Relaxed structures from a DFT study of CCCHCHCC adsorbed on Mo(111)

They can include metastable forms and reference structures, such as a clean host or a free molecule. Learned potentials proposed many of the starting structures, and made any amorphous part.

A slab (C6H2Mo84), relaxed in rev-vdW-DF2 with the first 42 atoms held:
92
Lattice="11.7814 0 0 -5.8907 10.203 0 0 0 25" pbc="T T F"
Mo 9.257 0.486 6
Mo 1.683 1.943 6
Mo 5.891 3.401 6
Mo -1.683 4.859 6
Mo 2.525 6.316 6
Mo 6.732 7.774 6
Mo -0.841 9.231 6
Mo 6.732 0.972 6.909
Mo -0.841 2.429 6.909
Mo 3.366 3.887 6.909
Mo 7.574 5.344 6.909
Mo 0 6.802 6.909
Mo 4.208 8.26 6.909
Mo -3.366 9.717 6.909
Mo 0 0 7.818
Mo 4.208 1.458 7.818
Mo 8.415 2.915 7.818
Mo 0.842 4.373 7.818
Mo 5.049 5.83 7.818
Mo -2.525 7.288 7.818
Mo 1.683 8.745 7.818
Mo 9.257 0.486 8.727
Mo 1.683 1.943 8.727
Mo 5.891 3.401 8.727
Mo -1.683 4.859 8.727
Mo 2.525 6.316 8.727
Mo 6.732 7.774 8.727
Mo -0.841 9.231 8.727
Mo 6.732 0.972 9.636
Mo -0.841 2.429 9.636
Mo 3.366 3.887 9.636
Mo 7.574 5.344 9.636
Mo 0 6.802 9.636
Mo 4.208 8.26 9.636
Mo -3.366 9.717 9.636
Mo 0 0 10.545
Mo 4.208 1.458 10.545
Mo 8.415 2.915 10.545
Mo 0.842 4.373 10.545
Mo 5.049 5.83 10.545
Mo -2.525 7.288 10.545
Mo 1.683 8.745 10.545
Mo 9.258 0.48 11.459
Mo 1.678 1.942 11.47
Mo 5.889 3.403 11.456
Mo -1.676 4.867 11.458
Mo 2.533 6.32 11.471
Mo 6.725 7.775 11.475
Mo -0.841 9.237 11.469
Mo 6.734 0.968 12.367
Mo -0.834 2.432 12.381
Mo 3.366 3.876 12.398
Mo 7.574 5.357 12.387
Mo 0.003 6.801 12.392
Mo 4.207 8.261 12.411
Mo -3.375 9.716 12.41
Mo 8.415 2.918 13.239
Mo 4.195 1.464 13.291
Mo 0.845 4.376 13.291
Mo 5.044 5.804 13.315
Mo -2.532 7.295 13.295
Mo 1.689 8.742 13.291
Mo 5.866 10.19 13.317
Mo 9.26 0.548 14.224
Mo 5.951 3.406 14.22
Mo 1.676 1.907 14.281
Mo -1.689 4.867 14.26
Mo 2.529 6.329 14.265
Mo 6.73 7.798 14.294
Mo -0.868 9.222 14.257
Mo 6.681 0.916 15.03
Mo -0.798 2.486 15.02
Mo 7.623 5.408 15.023
Mo -0.004 6.811 15.017
Mo 3.279 3.88 15.074
Mo 4.215 8.181 15.092
Mo -3.374 9.714 15.055
Mo 11.641 0.042 15.809
Mo 4.237 1.494 15.792
Mo 8.481 3.003 15.777
Mo 0.818 4.398 15.775
Mo 5.11 5.686 15.809
Mo -2.506 7.308 15.77
Mo 1.7 8.793 15.791
C 5.077 3.503 16.266
C 3.593 9.907 16.268
C 8.372 0.61 16.529
C 6.135 2.538 16.529
C 8.216 1.594 17.588
C 7.131 2.53 17.588
H 8.944 1.632 18.406
H 7.062 3.255 18.407

A slab (C6H2Mo84), relaxed in rev-vdW-DF2 with the first 42 atoms held:
92
Lattice="11.7814 0 0 -5.8907 10.203 0 0 0 25" pbc="T T F"
Mo 9.257 0.486 6
Mo 1.683 1.943 6
Mo 5.891 3.401 6
Mo -1.683 4.859 6
Mo 2.525 6.316 6
Mo 6.732 7.774 6
Mo -0.841 9.231 6
Mo 6.732 0.972 6.909
Mo -0.841 2.429 6.909
Mo 3.366 3.887 6.909
Mo 7.574 5.344 6.909
Mo 0 6.802 6.909
Mo 4.208 8.26 6.909
Mo -3.366 9.717 6.909
Mo 0 0 7.818
Mo 4.208 1.458 7.818
Mo 8.415 2.915 7.818
Mo 0.842 4.373 7.818
Mo 5.049 5.83 7.818
Mo -2.525 7.288 7.818
Mo 1.683 8.745 7.818
Mo 9.257 0.486 8.727
Mo 1.683 1.943 8.727
Mo 5.891 3.401 8.727
Mo -1.683 4.859 8.727
Mo 2.525 6.316 8.727
Mo 6.732 7.774 8.727
Mo -0.841 9.231 8.727
Mo 6.732 0.972 9.636
Mo -0.841 2.429 9.636
Mo 3.366 3.887 9.636
Mo 7.574 5.344 9.636
Mo 0 6.802 9.636
Mo 4.208 8.26 9.636
Mo -3.366 9.717 9.636
Mo 0 0 10.545
Mo 4.208 1.458 10.545
Mo 8.415 2.915 10.545
Mo 0.842 4.373 10.545
Mo 5.049 5.83 10.545
Mo -2.525 7.288 10.545
Mo 1.683 8.745 10.545
Mo 9.27 0.494 11.454
Mo 1.678 1.951 11.468
Mo 5.887 3.403 11.467
Mo -1.683 4.861 11.486
Mo 2.523 6.314 11.459
Mo 6.735 7.766 11.467
Mo -0.851 9.227 11.455
Mo -0.008 6.798 12.343
Mo 6.73 0.979 12.378
Mo -0.847 2.444 12.419
Mo 3.363 3.884 12.387
Mo 7.582 5.34 12.407
Mo 4.21 8.255 12.389
Mo -3.376 9.705 12.388
Mo 1.696 8.778 13.238
Mo 4.204 1.445 13.28
Mo 8.411 2.912 13.31
Mo 0.828 4.401 13.309
Mo 5.043 5.826 13.31
Mo -2.518 7.268 13.319
Mo 5.884 10.191 13.296
Mo 9.239 0.483 14.229
Mo 1.656 1.927 14.249
Mo 5.888 3.407 14.249
Mo 2.507 6.329 14.186
Mo -0.869 9.262 14.229
Mo 6.737 7.744 14.275
Mo -1.684 4.824 14.434
Mo 6.723 0.976 15.008
Mo -0.855 2.357 15.043
Mo 3.398 3.767 15.044
Mo 0.052 6.983 14.975
Mo -3.387 9.714 15.021
Mo 7.526 5.321 15.057
Mo 4.223 8.3 15.064
Mo 4.207 1.412 15.764
Mo 8.38 2.878 15.765
Mo 0.866 4.444 15.85
Mo 4.931 5.903 15.832
Mo -2.626 7.225 15.823
Mo 1.725 8.746 15.815
Mo -5.873 10.19 15.776
C 2.783 5.425 16.19
C -1.087 5.724 16.333
C 3.051 6.75 16.673
C 0.127 6.039 16.973
C 0.734 7.18 17.582
C 2.155 7.438 17.585
H 0.113 7.837 18.204
H 2.562 8.138 18.324
